Relaxed structures from a DFT study of Sn on Si's site in free-standing monolayer MoSi2N4

They can include metastable forms and reference structures, such as a clean host or a free molecule. Learned potentials proposed many of the starting structures, and made any amorphous part.

A slab (Mo36N144Si71Sn), relaxed in HSE06:
252
Lattice="17.2989 0 0 -8.6494 14.9813 0 0 0 23" pbc="T T F"
N 8.649 3.329 7.95
N 7.207 5.826 7.948
N 10.091 5.826 7.948
N 5.766 8.323 7.95
N 8.649 8.323 7.948
N 11.532 8.323 7.95
N 1.442 0.832 7.964
N 4.323 0.833 7.96
N 7.206 0.833 7.954
N 10.092 0.833 7.954
N 12.976 0.833 7.961
N 15.857 0.832 7.964
N 0 3.33 7.964
N 2.881 3.328 7.965
N 5.764 3.329 7.955
N 11.535 3.329 7.955
N 14.418 3.328 7.965
N -1.441 5.824 7.96
N 1.441 5.824 7.96
N 4.323 5.824 7.955
N 12.975 5.824 7.955
N -2.883 8.322 7.953
N 0 8.321 7.956
N 2.883 8.322 7.953
N -4.326 10.821 7.953
N -1.442 10.82 7.954
N 1.442 10.82 7.954
N 4.326 10.821 7.954
N 7.209 10.822 7.955
N 10.09 10.822 7.955
N -5.768 13.318 7.96
N -2.885 13.318 7.957
N 0 13.317 7.954
N 2.885 13.318 7.957
N 5.767 13.318 7.961
N 8.649 13.319 7.965
Si 8.649 1.665 8.448
Si 7.207 4.162 8.447
Si 10.091 4.162 8.447
Si 5.766 6.658 8.447
Si 8.649 6.658 8.444
Si 11.533 6.658 8.447
Si -4.325 9.155 8.448
Si 4.325 9.155 8.448
Si 7.208 9.156 8.447
Si 10.09 9.156 8.447
Si 0 1.665 8.457
Si 2.882 1.664 8.463
Si 5.765 1.665 8.453
Si 11.534 1.665 8.453
Si 14.416 1.664 8.463
Si -1.441 4.161 8.463
Si 1.441 4.161 8.463
Si 4.323 4.161 8.456
Si 12.975 4.161 8.456
Si -2.883 6.657 8.453
Si 0 6.657 8.457
Si 2.883 6.657 8.453
Si -1.442 9.155 8.451
Si 1.442 9.155 8.451
Si -5.767 11.653 8.453
Si -2.884 11.653 8.451
Si 0 11.652 8.451
Si 2.884 11.653 8.451
Si 5.767 11.653 8.453
Si 8.649 11.654 8.456
Si -7.208 14.15 8.463
Si -4.326 14.15 8.457
Si -1.442 14.149 8.451
Si 1.442 14.15 8.451
Si 4.326 14.15 8.458
Si 7.208 14.15 8.463
N 0 1.665 10.19
N 2.884 1.663 10.199
N 5.764 1.665 10.188
N 8.649 1.665 10.182
N 11.535 1.665 10.188
N 14.415 1.663 10.199
N -1.441 4.163 10.199
N 1.441 4.163 10.199
N 4.322 4.16 10.191
N 7.207 4.163 10.181
N 10.092 4.163 10.181
N 12.977 4.16 10.191
N -2.883 6.656 10.187
N 0 6.656 10.192
N 2.883 6.656 10.187
N 5.767 6.657 10.181
N 8.649 6.658 10.179
N 11.532 6.657 10.181
N -4.325 9.155 10.181
N -1.441 9.155 10.186
N 1.441 9.155 10.186
N 4.325 9.155 10.181
N 7.209 9.155 10.181
N 10.089 9.155 10.181
N -5.768 11.654 10.187
N -2.884 11.653 10.186
N 0 11.652 10.186
N 2.883 11.653 10.186
N 5.768 11.654 10.187
N 8.649 11.655 10.191
N -7.207 14.149 10.199
N -1.442 14.149 10.186
N 1.442 14.149 10.186
N 7.206 14.149 10.199
N -4.327 14.15 10.192
N 4.326 14.15 10.193
Mo 0 -0.001 11.426
Mo 2.884 -0.001 11.432
Mo 5.768 0 11.419
Mo 8.649 0.001 11.415
Mo 11.531 0 11.419
Mo 14.414 -0.001 11.432
Mo -1.442 2.497 11.426
Mo 1.442 2.497 11.426
Mo 4.326 2.497 11.426
Mo 7.209 2.499 11.412
Mo 10.09 2.499 11.412
Mo 12.973 2.497 11.426
Mo -2.884 4.994 11.426
Mo 0 4.995 11.432
Mo 2.884 4.995 11.425
Mo 5.767 4.994 11.415
Mo 8.649 4.995 11.411
Mo 11.532 4.994 11.415
Mo -1.443 7.492 11.419
Mo 1.443 7.492 11.419
Mo 4.327 7.491 11.412
Mo 7.209 7.49 11.411
Mo 10.09 7.49 11.411
Mo 12.972 7.491 11.412
Mo -2.884 9.987 11.415
Mo 0 9.988 11.417
Mo 2.884 9.987 11.415
Mo 5.767 9.985 11.412
Mo 8.649 9.987 11.415
Mo 11.531 9.985 11.412
Mo -7.208 12.484 11.425
Mo -4.324 12.483 11.419
Mo -1.442 12.484 11.417
Mo 1.441 12.484 11.417
Mo 4.324 12.483 11.419
Mo 7.207 12.484 11.426
N 0 1.665 12.607
N 5.777 1.668 12.646
N 8.649 1.668 12.642
N 11.522 1.668 12.646
N 7.21 4.163 12.643
N 10.089 4.163 12.643
N -2.891 6.666 12.646
N 2.891 6.666 12.646
N 5.769 6.659 12.643
N 8.649 6.658 12.642
N 11.53 6.659 12.643
N -4.328 9.154 12.642
N -1.443 9.157 12.648
N 1.443 9.157 12.648
N 4.327 9.154 12.642
N 7.208 9.153 12.643
N 10.09 9.153 12.643
N -5.764 11.642 12.646
N -2.882 11.65 12.648
N 5.763 11.642 12.646
N 0 11.652 12.648
N 2.882 11.65 12.648
N -1.439 14.149 12.648
N 1.439 14.149 12.648
N 2.883 1.661 12.672
N 14.415 1.661 12.673
N -1.438 4.164 12.672
N 1.438 4.164 12.672
N 4.328 4.163 12.652
N 12.971 4.163 12.653
N 0 6.665 12.655
N 8.649 11.649 12.652
N -4.319 14.146 12.655
N 4.319 14.146 12.655
N -7.204 14.151 12.672
N 7.204 14.151 12.673
Si 2.956 1.649 14.408
Si 14.343 1.649 14.409
Si 5.798 1.666 14.378
Si 8.649 1.667 14.376
Si 11.5 1.666 14.378
Si -1.464 4.232 14.408
Si 1.464 4.232 14.408
Si 4.33 4.165 14.387
Si 7.211 4.165 14.377
Si 10.088 4.165 14.378
Si 12.968 4.165 14.387
Si -2.901 6.685 14.378
Si 0 6.685 14.39
Si 2.9 6.686 14.378
Si 5.771 6.659 14.377
Si 8.649 6.658 14.377
Si 11.528 6.659 14.377
Si -4.327 9.154 14.376
Si -1.443 9.163 14.383
Si 1.443 9.163 14.383
Si 4.327 9.154 14.376
Si 7.209 9.151 14.377
Si 10.089 9.151 14.377
Si -5.751 11.624 14.378
Si -2.877 11.647 14.383
Si 2.877 11.647 14.383
Si 5.751 11.624 14.378
Si 8.649 11.645 14.386
Si 0 11.652 14.383
Si -7.158 14.094 14.408
Si -4.302 14.136 14.39
Si -1.434 14.147 14.383
Si 1.434 14.147 14.383
Si 4.301 14.136 14.39
Si 7.158 14.094 14.409
Sn 0 1.664 14.63
N 4.39 0.821 14.886
N 7.225 0.829 14.88
N 10.074 0.83 14.88
N 12.908 0.82 14.886
N 2.887 3.331 14.891
N 5.774 3.331 14.878
N 8.649 3.331 14.875
N 11.525 3.331 14.878
N 14.412 3.331 14.892
N 4.33 5.832 14.878
N 7.21 5.828 14.876
N 10.088 5.827 14.876
N 12.968 5.832 14.878
N -1.464 5.889 14.886
N 1.464 5.889 14.886
N -2.889 8.339 14.88
N 0 8.343 14.884
N 2.889 8.339 14.88
N 5.768 8.322 14.875
N 8.649 8.32 14.876
N 11.531 8.322 14.875
N -4.314 10.807 14.88
N -1.439 10.822 14.882
N 1.438 10.822 14.882
N 4.313 10.807 14.88
N 7.205 10.812 14.878
N 10.093 10.812 14.878
N -5.723 13.266 14.886
N -2.866 13.307 14.884
N 0 13.313 14.882
N 2.865 13.307 14.884
N 5.723 13.266 14.886
N 8.649 13.313 14.891
N 1.672 0.699 15.051
N 15.626 0.699 15.052
N 0 3.595 15.05

A slab (Mo36N144Si71Sn), relaxed in HSE06:
252
Lattice="17.2989 0 0 -8.6494 14.9813 0 0 0 23" pbc="T T F"
N 1.447 0.829 7.341
N 15.852 0.829 7.341
N 0 3.335 7.341
N 8.649 3.33 7.348
N 7.207 5.826 7.347
N 10.091 5.826 7.347
N 0 8.323 7.349
N 5.767 8.323 7.348
N 8.649 8.323 7.347
N 11.532 8.323 7.348
N -1.442 10.82 7.347
N 1.442 10.82 7.347
N -2.884 13.317 7.349
N 0 13.317 7.347
N 2.883 13.317 7.349
N 4.324 0.833 7.357
N 7.207 0.833 7.35
N 10.092 0.833 7.35
N 12.975 0.833 7.357
N 2.88 3.327 7.361
N 5.763 3.329 7.354
N 11.535 3.329 7.354
N 14.419 3.327 7.361
N -1.441 5.825 7.357
N 1.441 5.825 7.357
N 4.323 5.824 7.354
N 12.975 5.824 7.354
N -2.883 8.322 7.35
N 2.883 8.322 7.35
N -4.326 10.82 7.35
N 4.326 10.82 7.35
N 7.209 10.822 7.354
N 10.089 10.822 7.354
N -5.767 13.317 7.357
N 5.767 13.317 7.357
N 8.649 13.321 7.361
Si 0 1.665 7.817
Si 8.649 1.665 7.846
Si 7.207 4.162 7.846
Si 10.091 4.162 7.846
Si 5.766 6.658 7.846
Si 8.649 6.658 7.844
Si 11.532 6.658 7.846
Si -4.325 9.155 7.846
Si -1.442 9.156 7.846
Si 1.441 9.156 7.846
Si 4.325 9.155 7.846
Si 7.209 9.155 7.846
Si 10.09 9.155 7.846
Si -2.883 11.652 7.846
Si 0 11.652 7.845
Si 2.883 11.652 7.846
Si -1.441 14.149 7.846
Si 1.441 14.149 7.846
Si 2.882 1.662 7.856
Si 5.766 1.665 7.851
Si 11.533 1.665 7.851
Si 14.417 1.662 7.856
Si -1.439 4.162 7.856
Si 1.439 4.162 7.856
Si 4.322 4.16 7.855
Si 12.977 4.16 7.855
Si -2.883 6.658 7.851
Si 0 6.66 7.851
Si 2.883 6.658 7.851
Si -5.767 11.652 7.851
Si 5.766 11.652 7.851
Si 8.649 11.655 7.855
Si -4.324 14.148 7.851
Si 4.323 14.148 7.851
Si -7.207 14.151 7.856
Si 7.206 14.151 7.856
N 0 1.665 9.542
N 2.886 1.657 9.594
N 5.766 1.663 9.586
N 8.649 1.664 9.579
N 11.533 1.663 9.586
N 14.413 1.657 9.594
N -1.436 4.168 9.594
N 1.436 4.168 9.594
N 4.316 4.157 9.59
N 7.206 4.162 9.58
N 10.093 4.162 9.58
N 12.983 4.157 9.59
N -2.882 6.659 9.586
N 0 6.665 9.585
N 2.881 6.659 9.586
N 5.766 6.656 9.58
N 8.649 6.658 9.578
N 11.533 6.656 9.58
N -4.325 9.155 9.579
N -1.441 9.158 9.58
N 1.441 9.158 9.58
N 4.324 9.155 9.579
N 7.209 9.157 9.58
N 10.089 9.156 9.58
N -5.765 11.653 9.586
N -2.881 11.651 9.58
N 0 11.652 9.579
N 2.88 11.651 9.58
N 5.765 11.653 9.586
N 8.649 11.662 9.59
N -4.319 14.146 9.585
N -1.439 14.147 9.58
N 1.439 14.147 9.58
N 4.319 14.146 9.585
N -7.2 14.151 9.594
N 7.2 14.151 9.594
Mo 0 0.02 10.82
Mo 8.649 -0.001 10.81
Mo -1.424 2.487 10.82
Mo 1.424 2.487 10.82
Mo 4.325 2.487 10.819
Mo 7.21 2.498 10.808
Mo 10.089 2.498 10.808
Mo 12.974 2.487 10.819
Mo -2.875 4.999 10.819
Mo 0 5.007 10.821
Mo 2.875 4.999 10.819
Mo 5.761 4.991 10.812
Mo 8.649 4.994 10.809
Mo 11.537 4.991 10.812
Mo -4.327 7.492 10.808
Mo -1.442 7.497 10.812
Mo 1.442 7.497 10.812
Mo 4.326 7.492 10.808
Mo 7.208 7.491 10.809
Mo 10.091 7.49 10.809
Mo -5.766 9.985 10.808
Mo -2.882 9.988 10.81
Mo 0 9.99 10.811
Mo 2.882 9.988 10.81
Mo 5.766 9.985 10.808
Mo 8.649 9.993 10.812
Mo -7.2 12.489 10.819
Mo -4.32 12.481 10.812
Mo -1.44 12.483 10.811
Mo 1.439 12.483 10.811
Mo 4.319 12.481 10.812
Mo 7.199 12.489 10.819
Mo -5.755 14.975 10.821
Mo -2.878 14.978 10.812
Mo 2.877 14.978 10.812
Mo 5.755 14.975 10.821
N 0 1.665 11.899
N 2.883 1.651 12.047
N 5.775 1.665 12.035
N 8.649 1.666 12.037
N 11.523 1.665 12.035
N 14.416 1.651 12.047
N -1.43 4.169 12.047
N 1.43 4.168 12.047
N 4.318 4.158 12.043
N 7.208 4.162 12.038
N 10.091 4.162 12.038
N 12.98 4.158 12.043
N -2.888 6.666 12.035
N 0 6.671 12.042
N 2.887 6.666 12.035
N 5.767 6.658 12.038
N 8.649 6.658 12.039
N 11.532 6.658 12.038
N -4.326 9.154 12.037
N -1.442 9.159 12.042
N 1.442 9.159 12.042
N 4.326 9.154 12.037
N 7.208 9.155 12.038
N 10.09 9.155 12.038
N -5.762 11.644 12.035
N 2.88 11.65 12.042
N 5.762 11.644 12.035
N -2.88 11.65 12.042
N 0 11.652 12.042
N 8.649 11.659 12.043
N -4.314 14.143 12.042
N -1.438 14.147 12.042
N 1.438 14.147 12.042
N 4.314 14.143 12.042
N -7.196 14.156 12.047
N 7.196 14.156 12.047
Si 2.851 1.644 13.809
Si 14.448 1.644 13.809
Si 5.769 1.665 13.775
Si 8.649 1.666 13.774
Si 11.53 1.665 13.774
Si -1.408 4.144 13.809
Si 1.408 4.144 13.809
Si 4.311 4.154 13.784
Si 7.206 4.162 13.775
Si 10.093 4.162 13.775
Si 12.987 4.154 13.784
Si -2.884 6.66 13.775
Si 0 6.653 13.787
Si 2.884 6.661 13.774
Si 5.765 6.656 13.775
Si 8.649 6.658 13.775
Si 11.533 6.656 13.775
Si -4.326 9.155 13.774
Si -1.442 9.155 13.779
Si 1.441 9.155 13.779
Si 4.326 9.155 13.774
Si 7.209 9.157 13.775
Si 10.089 9.157 13.775
Si -5.765 11.65 13.775
Si -2.884 11.653 13.779
Si 0 11.652 13.78
Si 2.884 11.653 13.779
Si 5.765 11.65 13.775
Si 8.649 11.668 13.784
Si -1.442 14.149 13.779
Si 1.442 14.149 13.779
Si -7.207 14.187 13.809
Si -4.329 14.152 13.787
Si 4.329 14.152 13.787
Si 7.206 14.187 13.809
N 4.346 0.836 14.258
N 7.213 0.834 14.268
N 10.086 0.834 14.268
N 12.952 0.836 14.258
N 2.878 3.326 14.278
N 5.767 3.331 14.267
N 8.649 3.331 14.268
N 11.532 3.331 14.267
N 14.421 3.326 14.277
N -1.456 5.843 14.258
N 1.455 5.843 14.258
N 4.326 5.825 14.267
N 7.209 5.827 14.269
N 10.09 5.827 14.269
N 12.972 5.825 14.267
N -2.887 8.327 14.268
N 0 8.326 14.273
N 2.887 8.327 14.268
N 5.768 8.322 14.268
N 8.649 8.322 14.269
N 11.531 8.322 14.268
N -4.324 10.815 14.268
N -1.441 10.82 14.273
N 1.441 10.82 14.273
N 4.324 10.815 14.268
N 7.209 10.819 14.267
N 10.09 10.819 14.267
N -5.759 13.296 14.258
N -2.88 13.315 14.273
N 0 13.317 14.273
N 2.88 13.315 14.273
N 5.758 13.296 14.258
N 8.649 13.323 14.277
N 1.545 0.773 14.401
N 15.754 0.773 14.401
N 0 3.448 14.4
Sn 0 1.665 15.659

A slab (Mo36N144Si71Sn, charge -1, net moment 1 μB), relaxed in r2SCAN+rVV10:
252
Lattice="17.3378 0 0 -8.6689 15.015 0 0 0 23" pbc="T T F"
N 1.449 0.832 7.34
N 7.223 0.835 7.348
N 10.114 0.835 7.348
N 15.888 0.832 7.34
N 0 3.342 7.34
N 8.669 3.337 7.346
N 7.223 5.839 7.345
N 10.114 5.839 7.345
N -2.89 8.341 7.348
N 0 8.341 7.348
N 2.889 8.341 7.348
N 5.779 8.342 7.346
N 8.669 8.342 7.345
N 11.558 8.342 7.346
N -4.335 10.845 7.348
N -1.445 10.844 7.347
N 1.445 10.844 7.347
N 4.335 10.845 7.348
N -2.89 13.347 7.348
N 0 13.347 7.347
N 2.89 13.347 7.348
N 4.334 0.834 7.352
N 13.004 0.834 7.352
N 2.887 3.336 7.356
N 5.777 3.337 7.35
N 11.56 3.337 7.351
N 14.45 3.336 7.356
N -1.445 5.839 7.352
N 1.444 5.839 7.352
N 4.333 5.838 7.35
N 13.004 5.838 7.351
N 7.225 10.846 7.35
N 10.112 10.846 7.35
N -5.78 13.347 7.352
N 5.779 13.347 7.352
N 8.669 13.35 7.356
Si 0 1.669 7.83
Si 8.669 1.669 7.849
Si 7.223 4.171 7.849
Si 10.114 4.171 7.849
Si 5.778 6.673 7.849
Si 8.669 6.673 7.847
Si 11.559 6.673 7.849
Si -4.335 9.176 7.849
Si 4.334 9.176 7.849
Si 7.224 9.177 7.849
Si 10.113 9.177 7.849
Si 0 11.679 7.85
Si 2.888 1.667 7.86
Si 5.778 1.668 7.854
Si 11.56 1.668 7.854
Si 14.45 1.667 7.86
Si -1.443 4.17 7.86
Si 1.442 4.17 7.86
Si 4.331 4.169 7.857
Si 13.006 4.169 7.857
Si -2.889 6.672 7.854
Si 0 6.673 7.855
Si 2.888 6.672 7.853
Si -1.445 9.176 7.851
Si 1.444 9.176 7.85
Si -5.78 11.68 7.854
Si -2.89 11.679 7.851
Si 2.889 11.679 7.85
Si 5.779 11.68 7.853
Si 8.669 11.682 7.857
Si -7.224 14.184 7.86
Si -4.335 14.181 7.855
Si -1.445 14.181 7.851
Si 1.445 14.181 7.851
Si 4.334 14.181 7.855
Si 7.223 14.184 7.86
N 0 1.668 9.551
N 2.89 1.663 9.591
N 5.778 1.668 9.584
N 8.669 1.668 9.579
N 11.56 1.668 9.584
N 14.447 1.663 9.591
N -1.44 4.174 9.591
N 1.44 4.174 9.591
N 4.328 4.168 9.588
N 7.222 4.172 9.58
N 10.115 4.172 9.58
N 13.009 4.168 9.588
N -2.888 6.673 9.584
N 0 6.676 9.586
N 2.888 6.673 9.584
N 5.779 6.672 9.58
N 8.669 6.673 9.578
N 11.558 6.672 9.58
N -4.334 9.176 9.579
N -1.445 9.177 9.581
N 1.444 9.177 9.581
N 4.334 9.176 9.579
N 7.225 9.177 9.58
N 10.112 9.177 9.58
N -5.779 11.68 9.584
N -2.888 11.678 9.581
N 0 11.679 9.581
N 2.888 11.678 9.581
N 5.779 11.68 9.584
N 8.669 11.685 9.588
N -7.219 14.184 9.591
N -4.332 14.18 9.586
N -1.444 14.18 9.581
N 1.443 14.18 9.581
N 4.332 14.18 9.586
N 7.218 14.184 9.591
Mo 0 0.021 10.834
Mo 5.781 -0.001 10.828
Mo 8.669 0 10.826
Mo 11.556 -0.001 10.828
Mo -1.427 2.492 10.834
Mo 1.427 2.493 10.834
Mo 4.332 2.497 10.833
Mo 7.225 2.503 10.823
Mo 10.113 2.503 10.823
Mo 13.006 2.497 10.833
Mo -2.884 5.006 10.833
Mo 0 5.01 10.837
Mo 2.883 5.006 10.833
Mo 5.775 5.003 10.827
Mo 8.669 5.005 10.823
Mo 11.562 5.003 10.827
Mo -4.336 7.508 10.823
Mo -1.445 7.51 10.828
Mo 1.445 7.51 10.828
Mo 4.335 7.508 10.823
Mo 7.224 7.507 10.823
Mo 10.113 7.507 10.823
Mo -5.78 10.009 10.823
Mo -2.889 10.011 10.826
Mo 0 10.011 10.827
Mo 2.889 10.011 10.826
Mo 5.779 10.009 10.823
Mo 8.669 10.014 10.827
Mo -7.221 12.518 10.833
Mo -4.333 12.512 10.828
Mo -1.444 12.512 10.827
Mo 1.444 12.512 10.827
Mo 4.332 12.511 10.828
Mo 7.22 12.518 10.833
Mo -5.775 15.013 10.837
Mo 5.775 15.013 10.837
N 0 1.669 11.962
N 2.885 1.66 12.081
N 5.786 1.67 12.066
N 8.669 1.67 12.067
N 11.551 1.67 12.066
N 14.452 1.659 12.081
N -1.435 4.172 12.081
N 1.435 4.172 12.081
N 4.33 4.169 12.074
N 7.224 4.172 12.067
N 10.113 4.171 12.067
N 13.007 4.169 12.074
N -2.895 6.679 12.066
N 0 6.681 12.073
N 2.894 6.679 12.066
N 5.78 6.673 12.067
N 8.669 6.673 12.067
N 11.558 6.673 12.067
N -4.336 9.175 12.067
N -1.446 9.178 12.071
N 1.445 9.178 12.071
N 4.336 9.175 12.067
N 7.224 9.175 12.067
N 10.113 9.175 12.067
N -5.777 11.671 12.066
N -2.888 11.677 12.071
N 0 11.679 12.072
N 2.888 11.677 12.071
N 5.776 11.671 12.066
N 8.669 11.683 12.073
N -7.219 14.189 12.081
N -4.328 14.177 12.073
N -1.443 14.18 12.071
N 1.442 14.18 12.071
N 4.327 14.177 12.073
N 7.218 14.189 12.081
Si 2.857 1.649 13.833
Si 14.48 1.649 13.833
Si 5.78 1.667 13.802
Si 8.669 1.669 13.801
Si 11.557 1.668 13.802
Si -1.412 4.152 13.833
Si 1.412 4.153 13.833
Si 4.32 4.163 13.811
Si 7.221 4.171 13.802
Si 10.116 4.171 13.802
Si 13.017 4.163 13.812
Si -2.89 6.675 13.802
Si 0 6.667 13.814
Si 2.889 6.675 13.802
Si 5.777 6.671 13.802
Si 8.669 6.673 13.801
Si 11.56 6.671 13.802
Si -4.335 9.176 13.801
Si -1.445 9.175 13.806
Si 1.444 9.175 13.806
Si 4.335 9.176 13.801
Si 7.225 9.178 13.802
Si 10.112 9.178 13.802
Si -5.778 11.678 13.802
Si -2.891 11.679 13.806
Si 0 11.679 13.806
Si 2.89 11.679 13.806
Si 5.778 11.678 13.802
Si 8.669 11.695 13.811
Si -7.224 14.219 13.833
Si -4.34 14.184 13.815
Si -1.446 14.181 13.806
Si 1.446 14.181 13.806
Si 4.339 14.184 13.815
Si 7.223 14.219 13.833
N 4.357 0.837 14.293
N 7.229 0.836 14.3
N 10.108 0.836 14.3
N 12.98 0.837 14.293
N 2.885 3.334 14.313
N 5.78 3.338 14.3
N 8.669 3.339 14.299
N 11.557 3.338 14.3
N 14.452 3.334 14.313
N 4.336 5.839 14.299
N 7.225 5.84 14.3
N 10.112 5.84 14.3
N 13.001 5.839 14.299
N -1.459 5.858 14.293
N 1.459 5.858 14.292
N -2.894 8.346 14.3
N 0 8.346 14.305
N 2.893 8.346 14.3
N 5.781 8.341 14.299
N 8.669 8.341 14.3
N 11.557 8.341 14.299
N -4.333 10.839 14.3
N -1.445 10.845 14.304
N 1.444 10.844 14.304
N 4.332 10.839 14.3
N 7.225 10.843 14.299
N 10.112 10.843 14.299
N -5.77 13.326 14.293
N -2.886 13.345 14.305
N 0 13.347 14.304
N 2.886 13.345 14.305
N 5.77 13.325 14.293
N 8.669 13.352 14.312
N 1.553 0.772 14.434
N 15.784 0.772 14.434
N 0 3.463 14.433
Sn 0 1.669 15.66
